Relaxed structures from a DFT study of gaseous CF3CHFCF3; name: 1,1,1,2,3,3,3-heptafluoropropane

They can include metastable forms and fragments. An ion may have rearranged or come apart. Learned potentials proposed many of the starting structures.

The neutral form of the molecule with SMILES FC(F)(F)C(F)C(F)(F)F (3 C, 7 F and 1 H atoms, singlet), relaxed in ωB97X-D3(BJ):
11
pbc="F F F"
F 2.302 -0.582 0.462
C 1.306 0.078 -0.14
F 1.402 -0.134 -1.458
F 1.468 1.38 0.095
C -0.034 -0.454 0.393
F -0.048 -0.291 1.75
C -1.281 0.235 -0.183
F -1.31 1.54 0.088
F -1.338 0.071 -1.509
F -2.372 -0.326 0.354
H -0.094 -1.518 0.149

The cation of the molecule with SMILES FC(F)(F)C(F)C(F)(F)F (3 C, 7 F and 1 H atoms, charge +1, doublet), relaxed in ωB97X-D3(BJ):
11
pbc="F F F"
F 2.357 -0.404 0.53
C 1.542 0.127 -0.297
F 1.51 -0.385 -1.465
F 1.413 1.393 -0.225
C -0.249 -0.566 0.526
F -0.071 -0.354 1.781
C -1.364 0.29 -0.13
F -1.346 1.519 0.345
F -1.194 0.295 -1.445
F -2.503 -0.313 0.181
H -0.095 -1.6 0.198

The anion of the molecule with SMILES FC(F)(F)C(F)C(F)(F)F (3 C, 7 F and 1 H atoms, charge -1, doublet), relaxed in ωB97X-D3(BJ):
11
pbc="F F F"
F 1.496 1.334 -0.055
C 1.249 0.045 -0.36
F 2.31 -0.683 0.053
F 1.33 0.008 -1.748
C -0.01 -0.489 0.17
F 0.252 -0.192 2.195
C -1.282 0.208 -0.05
F -2.298 -0.398 0.603
F -1.689 0.218 -1.38
F -1.289 1.508 0.302
H -0.067 -1.56 0.272

The neutral form of the molecule with SMILES F[C](F)C(F)C(F)(F)F (3 C, 6 F and 1 H atoms, doublet), relaxed in ωB97X-D3(BJ):
10
pbc="F F F"
F -1.55 -1.157 -0.953
C -1.34 -0.414 0.119
F -2.469 0.127 0.554
C -0.168 0.519 0.076
F -0.219 1.333 -1.04
C 1.174 -0.222 0.061
F 1.302 -1.017 -1.003
F 2.181 0.658 0.049
F 1.285 -0.971 1.167
H -0.195 1.144 0.972

The anion of the molecule with SMILES F[C](F)C(F)C(F)(F)F (3 C, 6 F and 1 H atoms, charge -1, singlet), relaxed in ωB97X-D3(BJ):
10
pbc="F F F"
F -1.489 -1.485 1.072
C -1.202 -0.233 0.637
F -2.277 0.508 0.975
C -0.151 0.238 0.023
F -0.029 2.735 -0.65
C 0.975 -0.641 -0.313
F 1.15 -0.753 -1.663
F 2.157 -0.155 0.165
F 0.944 -1.939 0.132
H -0.078 1.725 -0.378
